Relaxed point defects in Cd2TiO4 (Fd-3m)

Each is one defect in a periodic cell, named by the atoms that it adds and removes. Nearby atoms may have rearranged, and its site needn't be the most stable one. Unless it was free, the lattice is the bulk crystal's, which may come from another functional.

Ga in place of one Cd atom (Cd23GaO48Ti12, charge -1), loosely relaxed in r2SCAN:
84
Lattice="8.991 4.4955 -4.4955 4.4955 -8.991 -4.4955 -4.4955 -4.4955 -8.991" pbc="T T T"
O 6.683 -6.798 -15.8
Cd 8.999 -6.819 -15.775
O 4.438 -6.681 -13.559
Cd 2.187 -11.329 -13.475
O 2.174 -8.981 -13.456
Cd 4.446 -8.99 -13.488
Cd 6.752 -6.767 -13.487
Cd 8.99 -4.525 -13.505
O 6.703 -9.05 -13.443
O 9.051 -6.784 -13.423
O 6.684 -4.464 -13.446
O 4.583 -2.336 -13.396
Ti 1.121 -7.904 -12.39
Ti 5.626 -3.398 -12.372
Cd 6.547 -0.06 -11.428
O 0.064 -8.973 -11.331
O 2.196 -6.837 -11.337
O 0.033 -4.567 -11.296
Cd 2.283 -4.502 -11.27
O 4.56 -4.468 -11.291
Cd 11.211 -4.501 -11.253
O 6.679 -2.324 -11.296
O 2.318 -11.182 -11.153
O 4.418 -9.035 -11.161
Cd 6.713 -8.992 -11.187
Cd 4.505 -6.752 -11.248
O 6.809 -6.681 -11.16
O 8.922 -4.538 -11.168
Cd -0.004 -2.268 -11.234
O 2.278 -2.207 -11.17
O 4.326 -0.083 -10.853
Ti -0.983 -5.696 -10.222
Ti 3.366 -10.114 -10.1
Ti 7.874 -5.609 -10.106
Ti 3.276 -1.184 -9.973
O -1.85 -4.599 -9.159
O 0.011 -6.772 -9.084
O 8.974 -6.645 -9.054
O 2.311 -9.046 -9.036
Cd 2.265 -6.748 -9.026
Cd 4.482 -4.507 -9.003
O 6.806 -4.547 -9.046
O 11.354 -4.357 -8.952
O 4.427 -2.249 -8.982
Cd 6.733 -2.226 -9.003
O 6.655 0.067 -8.973
O 4.563 -6.816 -8.909
O 2.136 -4.434 -8.934
O 0.024 -2.283 -8.942
O 9.068 -2.309 -8.937
Ti 1.053 -3.377 -7.874
Ti 10.142 -3.359 -7.89
Ti 5.624 1.129 -7.885
Ti 5.609 -7.859 -7.818
O 6.682 -6.785 -6.8
Cd -0.033 -6.709 -6.779
Cd 6.747 -4.483 -6.754
O -0.024 -4.419 -6.808
O 9.082 -4.432 -6.843
O 2.132 -2.32 -6.807
O 4.54 0.067 -6.822
O 6.687 2.182 -6.803
O 2.253 -6.667 -6.739
O 4.424 -4.506 -6.736
Cd 4.481 -2.235 -6.729
O 6.809 -2.18 -6.694
O 8.929 -0.046 -6.708
O 4.543 -8.85 -6.624
Ti 3.26 -5.508 -5.716
Ti 7.882 -1.112 -5.64
O 4.312 -6.519 -4.654
Ga 4.417 -8.62 -4.557
O 2.213 -4.494 -4.591
O 6.83 -0.036 -4.589
Cd -0.078 -4.441 -4.523
Cd 2.234 -2.223 -4.499
O -0.066 -2.131 -4.493
Cd 4.533 0.03 -4.55
Cd 6.816 2.31 -4.458
O 4.558 -2.321 -4.444
O 2.183 0.082 -4.389
Cd 2.245 -4.507 -2.282
Cd 0.035 -2.198 -2.166
O 2.313 -2.22 -2.229

Ga in place of one Cd atom (Cd51GaO104Ti26, charge +1), relaxed in r2SCAN:
182
Lattice="13.4865 0 -4.4955 4.4955 -13.4865 0 0 4.4955 -13.4865" pbc="T T T"
Ti 14.702 -7.901 -16.889
O 13.603 -8.936 -15.844
O 15.68 -6.81 -15.805
O 11.187 -2.305 -15.798
O 13.537 0.127 -15.843
O 11.309 -6.696 -15.681
O 13.435 -4.553 -15.684
Cd 15.732 -4.486 -15.729
Cd 13.487 -2.223 -15.744
O 8.925 -0.059 -15.678
Cd 11.227 -0.002 -15.735
Cd 8.982 2.242 -15.732
O 11.305 2.317 -15.679
Ti 12.397 3.402 -14.703
Ti 12.373 -5.624 -14.619
Ti 7.855 -1.118 -14.608
O 15.843 -9.043 -13.615
O 13.436 -6.69 -13.552
O 11.303 -4.563 -13.556
O 6.784 -0.049 -13.55
O 13.432 2.358 -13.604
O 6.539 -9.046 -13.544
Cd 13.513 -8.991 -13.516
O 4.438 -6.946 -13.542
Cd 6.741 -6.742 -13.472
Cd 15.735 -6.731 -13.485
Cd 8.99 -4.496 -13.484
O 8.924 -2.185 -13.549
Cd 11.239 -2.25 -13.488
Cd 4.466 0.026 -13.486
Cd 13.486 0.029 -13.513
Cd 6.718 2.257 -13.487
O 4.368 2.357 -13.538
O 11.193 -8.929 -13.439
O 9.036 -6.819 -13.434
O 6.664 -4.448 -13.429
O 15.677 -4.428 -13.428
O 4.543 -2.293 -13.424
O 13.549 -2.29 -13.438
O 2.138 0.117 -13.431
O 11.185 0.065 -13.436
O 9.047 2.197 -13.435
Ti 10.12 -7.871 -12.372
Ti 5.61 -3.366 -12.367
Ti 14.608 -3.36 -12.368
Ti 10.12 1.133 -12.374
Ti 1.092 1.215 -12.396
O 4.441 -9.048 -11.443
Cd 15.744 -8.991 -11.264
O 9.038 -8.933 -11.319
O 11.18 -6.808 -11.306
O 4.548 -4.448 -11.314
O 13.548 -4.429 -11.302
O 6.677 -2.307 -11.304
O 9.058 0.07 -11.304
O 2.179 2.192 -11.306
O 11.192 2.195 -11.31
O 13.438 -9.055 -11.198
Cd 6.743 -8.977 -11.239
Cd 4.51 -6.744 -11.239
O 6.811 -6.674 -11.169
Cd 13.488 -6.744 -11.237
O 15.797 -6.691 -11.182
O 8.936 -4.551 -11.182
Cd 11.241 -4.495 -11.244
O 2.3 -2.177 -11.191
Cd 8.99 -2.242 -11.242
O 11.302 -2.181 -11.179
O 4.431 -0.051 -11.185
Cd 6.745 0.002 -11.24
O 13.425 -0.049 -11.194
Cd 4.497 2.248 -11.226
O 6.799 2.311 -11.186
Ti 12.368 -10.113 -10.127
Ti 7.875 -5.611 -10.107
Ti 3.362 -1.113 -10.119
Ti 12.367 -1.115 -10.12
O 13.428 -11.182 -9.059
O 11.301 -9.054 -9.058
O 4.426 -2.183 -9.059
Cd 15.729 -11.237 -9
Cd 8.991 -8.989 -8.992
O 8.936 -6.686 -9.047
Cd 11.244 -6.746 -8.992
O 6.799 -4.551 -9.046
Cd 4.498 -4.497 -8.992
Cd 13.484 -4.495 -8.991
Cd 6.737 -2.245 -8.99
O 13.429 -2.168 -9.038
O 2.298 -0.052 -9.048
O 11.313 -0.053 -9.038
Cd 8.991 -0.003 -8.99
Cd 2.253 2.245 -8.982
O 6.668 -8.938 -8.945
O 15.684 -8.939 -8.935
O 4.553 -6.823 -8.944
O 13.555 -6.809 -8.923
O 11.182 -4.44 -8.936
O 9.045 -2.305 -8.936
O 6.68 0.062 -8.924
O 4.553 2.19 -8.924
Ti 5.615 -7.877 -7.862
Ti 14.62 -7.879 -7.863
Ti 10.106 -3.38 -7.875
Ti 5.614 1.121 -7.855
O 11.183 -11.303 -6.796
Cd 13.485 -11.24 -6.756
O 4.557 -8.942 -6.788
O 13.551 -8.94 -6.797
O 6.68 -6.81 -6.804
O 15.682 -6.814 -6.792
O 9.046 -4.44 -6.8
O 2.185 -2.301 -6.801
O 11.17 -2.317 -6.813
O 4.543 0.064 -6.784
O 6.79 -11.186 -6.672
O 15.802 -11.184 -6.677
O 8.923 -9.061 -6.679
Cd 11.237 -8.993 -6.743
Cd 8.992 -6.749 -6.741
O 11.304 -6.684 -6.678
O 4.433 -4.563 -6.681
Cd 6.74 -4.497 -6.738
O 13.434 -4.543 -6.668
Cd 4.493 -2.247 -6.745
O 6.802 -2.184 -6.676
Cd 13.472 -2.247 -6.744
O 8.944 -0.058 -6.664
Cd 2.238 0 -6.718
Cd 11.238 -0.014 -6.743
Cd 0 2.248 -6.743
O 13.54 0.056 -6.539
Ti 16.889 -10.206 -5.587
Ti 7.862 -10.124 -5.608
Ti 3.374 -5.631 -5.614
Ti 12.372 -5.626 -5.615
Ti 7.861 -1.12 -5.61
O 15.843 -9.108 -4.551
O 13.439 -6.698 -4.558
O 2.304 -4.563 -4.554
O 11.318 -4.544 -4.553
O 8.934 -11.188 -4.548
Cd 11.264 -11.248 -4.495
O 6.797 -9.056 -4.546
Cd 4.496 -9.02 -4.469
Cd 13.515 -9.017 -4.496
O 4.432 -6.701 -4.544
Cd 6.742 -6.742 -4.494
Cd 8.992 -4.495 -4.498
Cd 2.246 -2.26 -4.497
O 8.945 -2.172 -4.549
Cd 11.24 -2.249 -4.51
O 6.788 -0.062 -4.544
Cd 4.469 -0.001 -4.466
O 4.55 -11.349 -4.378
O 13.614 -11.348 -4.445
O 11.197 -8.943 -4.432
O 9.057 -6.807 -4.433
O 6.679 -4.428 -4.426
O 4.545 -2.302 -4.43
O 13.543 -2.046 -4.441
O 2.138 0.051 -4.367
O 11.442 0.055 -4.439
Ti 10.126 -7.873 -3.374
Ti 5.608 -3.368 -3.363
Ti 5.585 -12.394 -3.279
O 6.677 -11.309 -2.303
Cd 8.999 -11.233 -2.25
O 9.057 -8.932 -2.305
Cd 2.25 -4.505 -2.253
O 4.547 -4.438 -2.298
O 6.673 -2.296 -2.301
Cd 6.755 -8.99 -2.247
Cd 4.495 -6.768 -2.238
O 6.795 -6.686 -2.184
O 2.301 -2.182 -2.177
Cd 6.743 0 -2.248
O 4.444 -9.118 -2.139
O 4.378 -0.056 -2.138
Ti 3.28 -1.09 -1.093
Cd 2.248 -6.744 0
Ga 0 0 0

Ga in place of one Cd atom (Cd23GaO48Ti12, charge +1), relaxed in HSE06:
84
Lattice="8.991 4.4955 -4.4955 4.4955 -8.991 -4.4955 -4.4955 -4.4955 -8.991" pbc="T T T"
O 6.687 -6.808 -15.8
O 6.854 -9.056 -13.615
O 4.432 -6.687 -13.551
Cd 2.251 -11.233 -13.469
Cd 4.522 -8.995 -13.504
Cd 6.732 -6.72 -13.48
O 2.18 -8.934 -13.429
O 9.04 -6.816 -13.435
O 6.642 -4.371 -13.426
O 4.559 -2.06 -13.426
Ti 1.126 -7.864 -12.367
Ti 5.594 -3.293 -12.384
O 4.434 -0.066 -11.438
O 0.065 -8.937 -11.313
O 2.184 -6.803 -11.299
O 4.557 -4.378 -11.34
O 6.676 -2.308 -11.306
Cd 0.019 -11.242 -11.237
O 2.33 -11.16 -11.161
O 4.446 -9.048 -11.188
Cd 4.495 -6.73 -11.222
O 6.799 -6.682 -11.175
O 8.932 -4.559 -11.168
Cd 2.222 -4.502 -11.24
Cd 11.24 -4.515 -11.242
O 2.316 -2.188 -11.184
O -0.131 -4.558 -11.135
Ti 3.398 -1.107 -10.199
Ti 3.389 -10.103 -10.113
Ti -1.214 -5.599 -10.092
Ti 7.858 -5.618 -10.116
O 8.933 -6.667 -9.057
O -0.128 -6.642 -9.055
O -2.443 -4.556 -9.054
O 6.796 -4.557 -9.052
O 4.438 -2.151 -9.115
Cd -0.012 -8.98 -8.993
O 2.323 -9.045 -9.043
Cd 2.224 -6.739 -8.996
Cd 4.497 -4.497 -8.993
Cd 6.77 -2.254 -8.99
O 4.556 -6.842 -8.873
O 2.198 -4.437 -8.935
O 11.433 -4.437 -8.932
O 9.121 -2.351 -8.931
O 0.061 -2.327 -8.931
O 6.671 0.051 -8.944
Ti 1.135 -3.376 -7.871
Ti 10.208 -3.394 -7.892
Ti 5.605 1.109 -7.874
Ti 5.596 -7.886 -7.79
O 9.123 -4.436 -6.852
O 6.678 -6.806 -6.803
O 0.062 -4.435 -6.818
O 2.195 -2.313 -6.813
Cd 4.499 -2.264 -6.765
O 4.547 0.054 -6.8
O 6.663 2.166 -6.826
Cd 0.002 -6.745 -6.746
O 2.317 -6.686 -6.681
Cd -2.245 -4.479 -6.744
Cd 6.771 -4.492 -6.746
O 6.809 -2.19 -6.687
O 8.928 -0.056 -6.674
Cd 2.249 -0.002 -6.746
Cd 8.974 2.249 -6.749
O 4.56 -8.927 -6.551
O 4.437 -4.615 -6.648
Ti 3.401 -5.702 -5.604
Ti 7.869 -1.13 -5.62
O 4.434 -6.935 -4.561
O 2.353 -4.623 -4.562
O -0.047 -2.178 -4.551
O 6.813 -0.059 -4.558
Cd 0.015 -4.509 -4.498
Cd 2.261 -2.275 -4.507
Cd 4.472 0.001 -4.483
Cd 6.744 2.24 -4.518
O 4.562 -2.307 -4.435
O 2.14 0.061 -4.373
Cd 2.249 -4.497 -2.25
Cd 4.497 2.246 -2.25
O 2.306 -2.184 -2.186
Ga 0 -0.002 -0.004

Ga in place of one Cd atom (Cd23GaO48Ti12, charge -1), loosely relaxed in HSE06:
84
Lattice="8.991 4.4955 -4.4955 4.4955 -8.991 -4.4955 -4.4955 -4.4955 -8.991" pbc="T T T"
O 6.71 -6.804 -15.81
Cd 9.029 -6.829 -15.754
O 4.442 -6.677 -13.565
O 2.183 -8.995 -13.462
Cd 4.45 -8.986 -13.488
Cd 6.759 -6.779 -13.481
Cd 8.989 -4.533 -13.51
Cd 2.212 -11.341 -13.447
O 6.692 -9.051 -13.422
O 9.061 -6.785 -13.41
O 6.688 -4.479 -13.44
O 4.595 -2.416 -13.391
Ti 1.128 -7.923 -12.401
Ti 5.632 -3.429 -12.365
Cd 6.483 -0.093 -11.496
O 0.069 -8.981 -11.347
O 2.186 -6.858 -11.349
O 0.049 -4.579 -11.318
Cd 2.289 -4.503 -11.277
O 4.561 -4.487 -11.281
Cd 11.187 -4.514 -11.263
O 6.668 -2.318 -11.301
Cd 6.706 -8.99 -11.173
Cd 4.505 -6.76 -11.249
O 8.913 -4.543 -11.153
Cd 0.005 -2.274 -11.237
O 2.281 -2.206 -11.176
O 2.341 -11.172 -11.126
O 4.416 -9.03 -11.148
O 6.812 -6.679 -11.141
O 4.308 -0.105 -10.78
Ti -0.96 -5.714 -10.242
Ti 3.372 -10.104 -10.085
Ti 7.874 -5.612 -10.095
Ti 3.264 -1.196 -9.948
O -1.786 -4.63 -9.191
O 0.016 -6.795 -9.095
O 8.983 -6.636 -9.053
O 2.314 -9.048 -9.027
Cd 2.261 -6.749 -9.034
O 6.815 -4.552 -9.039
Cd 4.484 -4.507 -9.004
O 11.412 -4.334 -8.969
O 0.025 -2.28 -8.95
O 4.428 -2.258 -8.972
Cd 6.733 -2.221 -9.001
O 4.57 -6.828 -8.882
O 2.121 -4.427 -8.926
O 9.089 -2.32 -8.929
O 6.646 0.069 -8.948
Ti 1.036 -3.38 -7.878
Ti 10.163 -3.347 -7.894
Ti 5.624 1.125 -7.873
Ti 5.611 -7.85 -7.797
O 9.115 -4.416 -6.868
O 6.679 -6.789 -6.782
Cd -0.049 -6.701 -6.792
O 2.226 -6.66 -6.756
O 4.408 -4.49 -6.754
Cd 6.75 -4.481 -6.754
O -0.035 -4.414 -6.82
O 2.11 -2.328 -6.814
O 4.541 0.072 -6.81
O 6.689 2.174 -6.799
Cd 4.483 -2.229 -6.73
O 6.821 -2.184 -6.688
O 8.932 -0.059 -6.713
O 4.531 -8.824 -6.574
Cd 9.036 2.298 -6.64
Ti 3.207 -5.466 -5.763
Ti 7.891 -1.115 -5.646
O 4.244 -6.461 -4.713
Ga 4.368 -8.44 -4.616
O 2.178 -4.475 -4.612
Cd 4.552 0.032 -4.554
O 6.845 -0.047 -4.6
Cd -0.106 -4.418 -4.536
Cd 2.231 -2.217 -4.497
O -0.069 -2.112 -4.476
O 4.565 -2.342 -4.443
O 2.164 0.096 -4.363
Cd 6.842 2.319 -4.445
Cd 2.243 -4.517 -2.296
O 2.309 -2.23 -2.234

One interstitial He atom (Cd4HeO8Ti2), relaxed in r2SCAN with the lattice free:
15
Lattice="4.4819 -0.0025 -4.4876 -4.5518 -4.5519 -0.0615 -0.0029 4.4822 -4.4874" pbc="T T T"
O -0.074 -0.077 -6.784
O 2.329 2.326 -6.741
Ti -1.149 -1.152 -5.731
O -0.072 -2.204 -4.655
O -2.201 -0.076 -4.655
He 0.035 0.032 -4.549
O 2.271 0.14 -4.443
O 0.143 2.268 -4.443
Ti 1.219 1.216 -3.367
O -2.259 -2.262 -2.357
Cd 0.037 -2.209 -2.305
Cd -2.206 0.033 -2.305
O 0.144 0.141 -2.313
Cd -4.48 -4.484 -0.092
Cd -2.204 -2.208 -0.061

N in place of one O atom (Cd24NO47Ti12, charge +1, atomic moments summing to 1.5 μB), loosely relaxed in r2SCAN:
84
Lattice="8.991 4.4955 -4.4955 4.4955 -8.991 -4.4955 -4.4955 -4.4955 -8.991" pbc="T T T"
O 6.675 -6.799 -15.791
Cd 8.915 -6.774 -15.764
Cd 6.743 -4.497 -15.73
Cd 2.218 -11.27 -13.565
Cd 4.51 -8.98 -13.502
O 6.806 -9.048 -13.543
O 9.084 -6.79 -13.471
O 4.435 -6.687 -13.543
Cd 6.744 -6.739 -13.485
Cd 8.977 -4.485 -13.475
O 2.207 -8.979 -13.396
O 6.678 -4.438 -13.428
O 4.548 -2.314 -13.419
Ti 5.613 -3.378 -12.363
Ti 1.144 -7.885 -12.349
O 0.093 -8.977 -11.285
O 2.2 -6.815 -11.289
O 4.551 -4.426 -11.29
O 6.687 -2.314 -11.295
Cd 6.713 -0.076 -11.269
N 2.286 -11.2 -11.203
O 4.461 -9.029 -11.168
Cd 4.512 -6.714 -11.242
O 6.816 -6.685 -11.191
O -0.061 -4.557 -11.179
O 8.934 -4.556 -11.181
Cd 2.245 -4.498 -11.237
Cd 11.234 -4.485 -11.216
O 2.294 -2.195 -11.166
Cd 8.989 -2.248 -11.235
O 4.423 -0.071 -11.193
Ti -1.117 -5.626 -10.119
Ti 7.871 -5.62 -10.113
Ti 3.367 -1.131 -10.112
Ti 3.479 -10.013 -10.015
O 8.931 -6.691 -9.054
O -2.205 -4.57 -9.065
O 6.801 -4.559 -9.053
O 2.32 -9.029 -9.033
O -0.054 -6.684 -9.048
Cd 2.246 -6.712 -8.984
Cd 4.492 -4.49 -8.986
Cd 6.743 -2.251 -8.984
O 4.44 -2.183 -9.047
Cd 9.003 -0.015 -8.981
O 6.702 0.091 -8.978
O 4.554 -6.807 -8.936
O 2.173 -4.412 -8.92
O 11.169 -4.443 -8.926
O 0.012 -2.29 -8.902
O 9.046 -2.311 -8.933
Ti 5.623 -7.868 -7.877
Ti 1.109 -3.357 -7.858
Ti 10.105 -3.377 -7.87
Ti 5.634 1.133 -7.879
O 4.555 -8.935 -6.823
O 6.689 -6.798 -6.811
O 0.016 -4.403 -6.791
O 9.046 -4.438 -6.806
O 2.18 -2.298 -6.797
O 4.584 0.064 -6.815
O 6.693 2.196 -6.817
O 2.293 -6.671 -6.689
O 4.438 -4.554 -6.681
Cd 6.745 -4.49 -6.746
Cd 4.497 -2.247 -6.741
O 6.802 -2.19 -6.682
O 8.928 -0.06 -6.687
Cd 2.285 0.01 -6.749
Cd 9.003 2.241 -6.719
Ti 3.365 -5.614 -5.626
Ti 7.868 -1.124 -5.617
O 4.423 -6.699 -4.57
O 2.309 -4.552 -4.553
O 6.806 -0.061 -4.552
Cd 2.284 -2.252 -4.49
O -0.034 -2.178 -4.536
Cd 4.505 -0.007 -4.498
Cd 6.737 2.24 -4.495
Cd 8.974 4.48 -4.512
O 4.586 -2.325 -4.426
O 2.189 0.054 -4.444
Cd 4.498 2.247 -2.253
O 2.322 -2.204 -2.193

N in place of one O atom (Cd24NO47Ti12, atomic moments summing to 0.7 μB), loosely relaxed in r2SCAN:
84
Lattice="8.991 4.4955 -4.4955 4.4955 -8.991 -4.4955 -4.4955 -4.4955 -8.991" pbc="T T T"
O 6.696 -6.802 -15.795
Cd 8.968 -6.765 -15.762
Cd 2.223 -11.228 -13.492
O 6.8 -9.051 -13.54
Cd 4.495 -8.988 -13.486
O 9.072 -6.803 -13.458
O 4.447 -6.681 -13.545
Cd 6.751 -6.746 -13.491
Cd 8.986 -4.496 -13.488
O 2.193 -8.902 -13.448
O 6.687 -4.433 -13.425
O 4.554 -2.313 -13.427
Ti 1.132 -7.869 -12.364
Ti 5.623 -3.367 -12.364
O 0.079 -8.958 -11.302
O 2.198 -6.804 -11.298
O 4.563 -4.429 -11.297
O 6.68 -2.289 -11.297
N 2.296 -11.198 -11.196
O 4.465 -9.035 -11.18
Cd 4.508 -6.733 -11.239
O 6.815 -6.682 -11.187
O -0.058 -4.558 -11.178
O 8.931 -4.555 -11.183
Cd 2.25 -4.499 -11.241
Cd 11.237 -4.49 -11.231
Cd -0.008 -2.251 -11.233
O 2.292 -2.202 -11.174
Cd 8.982 -2.246 -11.241
O 4.399 -0.084 -11.191
Cd 6.724 -0.005 -11.226
Ti 3.425 -10.072 -10.072
Ti -1.121 -5.624 -10.114
Ti 7.873 -5.621 -10.116
Ti 3.359 -1.133 -10.112
O -0.055 -6.691 -9.052
O -2.195 -4.569 -9.063
O 6.804 -4.559 -9.054
O 2.307 -9.052 -9.048
Cd 2.247 -6.737 -8.995
O 8.931 -6.684 -9.047
Cd 4.495 -4.493 -8.991
Cd 6.745 -2.255 -8.989
O 4.436 -2.19 -9.047
Cd 8.989 -0.003 -8.987
O 4.559 -6.804 -8.929
O 2.187 -4.431 -8.932
O 11.175 -4.443 -8.934
O 0.051 -2.305 -8.919
O 9.056 -2.312 -8.93
O 6.687 0.039 -8.898
Ti 5.623 -7.865 -7.861
Ti 1.127 -3.369 -7.864
Ti 10.12 -3.376 -7.868
Ti 5.626 1.125 -7.866
O 4.553 -8.936 -6.813
O 6.68 -6.798 -6.783
Cd 6.744 -4.494 -6.751
O 0.059 -4.431 -6.801
O 9.057 -4.435 -6.804
O 2.192 -2.305 -6.802
O 4.561 0.068 -6.799
O 6.687 2.193 -6.802
O 2.289 -6.682 -6.701
O 4.432 -4.55 -6.689
Cd 4.503 -2.244 -6.742
O 6.808 -2.189 -6.682
O 8.938 -0.064 -6.68
Cd 2.262 0.003 -6.74
Cd 8.998 2.243 -6.735
Ti 3.351 -5.61 -5.635
Ti 7.874 -1.127 -5.618
O 4.393 -6.693 -4.589
O 2.3 -4.55 -4.556
O 6.807 -0.062 -4.556
O -0.03 -2.193 -4.539
Cd 2.262 -2.246 -4.493
Cd 4.501 0.002 -4.491
Cd 6.744 2.246 -4.49
O 4.562 -2.305 -4.431
O 2.192 0.067 -4.429
Cd 2.253 -4.5 -2.252
O 2.318 -2.201 -2.188
Cd 0.001 -0.005 -0.007

N in place of one O atom (Cd52NO103Ti26, charge -1), relaxed in r2SCAN:
182
Lattice="13.4865 0 -4.4955 4.4955 -13.4865 0 0 4.4955 -13.4865" pbc="T T T"
Cd 15.727 -2.239 -17.977
Ti 14.627 -7.863 -16.856
O 13.558 -8.928 -15.797
O 15.713 -6.808 -15.801
O 11.181 -2.311 -15.797
O 13.546 0.069 -15.792
O 11.304 -6.682 -15.684
O 13.43 -4.556 -15.677
Cd 15.735 -4.502 -15.74
Cd 13.484 -2.246 -15.734
O 8.929 -0.063 -15.682
Cd 11.236 -0.007 -15.734
Cd 8.984 2.246 -15.735
O 11.276 2.286 -15.672
Ti 12.364 -5.62 -14.614
Ti 7.864 -1.125 -14.616
Ti 12.341 3.35 -14.597
O 6.806 -9.094 -13.59
O 4.389 -6.678 -13.589
O 13.431 -6.684 -13.553
O 11.303 -4.555 -13.555
O 8.932 -2.184 -13.557
O 4.447 2.295 -13.55
O 15.779 -9.057 -13.532
Cd 4.513 -8.971 -13.465
Cd 13.493 -8.997 -13.486
O 9.101 -6.818 -13.459
Cd 15.736 -6.749 -13.493
Cd 8.975 -4.51 -13.476
O 6.665 -4.382 -13.456
Cd 11.231 -2.258 -13.485
O 6.802 -0.06 -13.549
Cd 4.493 0.007 -13.49
Cd 13.483 -0.004 -13.484
Cd 6.744 2.243 -13.487
O 13.418 2.29 -13.53
O 11.205 -8.945 -13.44
Cd 6.753 -6.731 -13.422
O 15.673 -4.435 -13.426
O 4.538 -2.281 -13.439
O 13.541 -2.308 -13.429
O 11.176 0.049 -13.425
O 2.182 0.074 -13.422
O 9.05 2.177 -13.425
Ti 10.138 -7.876 -12.373
Ti 14.607 -3.373 -12.366
Ti 5.606 -3.347 -12.37
Ti 1.122 1.142 -12.356
Ti 10.114 1.114 -12.361
O 9.102 -8.96 -11.314
O 11.198 -6.806 -11.303
O 4.521 -4.383 -11.312
O 13.54 -4.431 -11.301
O 6.677 -2.289 -11.3
O 9.05 0.05 -11.298
O 2.179 2.228 -11.302
O 11.176 2.179 -11.296
O 4.39 -9.097 -11.172
O 13.425 -9.056 -11.177
Cd 15.728 -8.993 -11.234
Cd 6.753 -8.928 -11.226
Cd 4.556 -6.732 -11.225
N 6.787 -6.696 -11.189
Cd 13.484 -6.743 -11.241
O 15.778 -6.684 -11.172
O 8.947 -4.542 -11.205
Cd 11.225 -4.5 -11.237
Cd 8.983 -2.263 -11.239
O 2.294 -2.181 -11.175
O 11.3 -2.184 -11.178
O 4.427 -0.055 -11.178
O 13.429 -0.063 -11.176
Cd 6.738 -0.001 -11.237
Cd 4.485 2.252 -11.243
O 6.805 2.295 -11.178
Ti 12.36 -10.122 -10.115
Ti 7.846 -5.64 -10.133
Ti 3.365 -1.122 -10.114
Ti 12.361 -1.125 -10.113
O 13.423 -11.188 -9.05
Cd 15.731 -11.241 -8.995
O 11.3 -9.062 -9.049
Cd 8.975 -8.982 -9.003
O 8.945 -6.71 -9.032
Cd 11.222 -6.745 -8.996
Cd 4.503 -4.51 -9.003
O 6.774 -4.54 -9.033
Cd 13.479 -4.497 -8.992
Cd 6.742 -2.261 -8.993
O 4.425 -2.182 -9.049
O 13.424 -2.189 -9.048
O 2.302 -0.056 -9.049
O 11.295 -0.061 -9.05
Cd 8.987 -0.006 -8.991
Cd 2.239 2.25 -8.995
O 6.667 -8.964 -8.877
O 15.662 -8.932 -8.927
O 4.522 -6.821 -8.875
O 13.534 -6.804 -8.929
O 11.183 -4.431 -8.924
O 9.055 -2.303 -8.924
O 6.679 0.054 -8.926
O 4.553 2.187 -8.929
Ti 14.598 -7.867 -7.865
Ti 10.118 -3.368 -7.861
Ti 5.614 1.122 -7.867
Ti 5.608 -7.879 -7.841
O 11.175 -11.303 -6.8
O 4.54 -8.946 -6.774
O 13.533 -8.931 -6.803
O 6.68 -6.81 -6.782
O 15.664 -6.802 -6.804
Cd 8.985 -6.744 -6.754
Cd 6.74 -4.503 -6.756
O 9.054 -4.43 -6.797
O 2.184 -2.306 -6.805
Cd 4.494 -2.255 -6.752
O 11.182 -2.304 -6.798
O 4.55 0.057 -6.801
O 13.541 0.055 -6.799
O 6.802 -11.191 -6.674
Cd 13.478 -11.241 -6.743
O 15.77 -11.179 -6.701
O 8.93 -9.061 -6.675
Cd 11.227 -8.991 -6.749
O 11.3 -6.685 -6.677
O 4.423 -4.555 -6.678
O 13.424 -4.557 -6.683
O 6.8 -2.184 -6.677
Cd 13.489 -2.247 -6.738
O 8.93 -0.062 -6.683
Cd 2.246 -0.001 -6.739
Cd 11.241 0.004 -6.74
Cd 0.001 2.242 -6.733
Ti 7.865 -10.12 -5.615
Ti 16.835 -10.104 -5.637
Ti 3.363 -5.622 -5.618
Ti 12.36 -5.62 -5.617
Ti 7.866 -1.125 -5.618
O 15.774 -9.037 -4.561
O 4.43 -6.683 -4.554
O 13.423 -6.682 -4.551
O 2.297 -4.557 -4.556
O 11.295 -4.555 -4.554
O 8.93 -2.189 -4.554
O 6.802 -0.057 -4.556
O 8.931 -11.183 -4.549
Cd 11.24 -11.24 -4.495
O 6.8 -9.06 -4.547
Cd 4.488 -8.993 -4.486
Cd 13.481 -8.991 -4.497
Cd 6.742 -6.747 -4.494
Cd 8.988 -4.498 -4.499
Cd 2.244 -2.249 -4.501
Cd 11.239 -2.244 -4.49
Cd 4.494 -0.003 -4.498
O 4.556 -11.304 -4.42
O 13.554 -11.299 -4.433
O 11.178 -8.935 -4.438
O 9.053 -6.807 -4.439
O 6.681 -4.435 -4.444
O 4.553 -2.309 -4.446
O 13.539 -2.306 -4.437
O 2.187 0.061 -4.424
O 11.18 0.057 -4.439
Ti 5.622 -12.363 -3.351
Ti 10.113 -7.872 -3.373
Ti 5.618 -3.371 -3.38
Cd 11.246 -13.484 -2.252
O 6.678 -11.307 -2.266
O 9.05 -8.931 -2.307
Cd 4.492 -6.741 -2.25
O 4.553 -4.434 -2.317
O 6.684 -2.31 -2.316
Cd 8.984 -11.245 -2.244
O 4.429 -9.04 -2.2
Cd 6.736 -9 -2.243
O 6.8 -6.679 -2.198
Cd 2.244 -4.5 -2.248
O 2.305 -2.207 -2.206
O 4.448 -0.067 -2.204
Ti 3.381 -1.143 -1.143
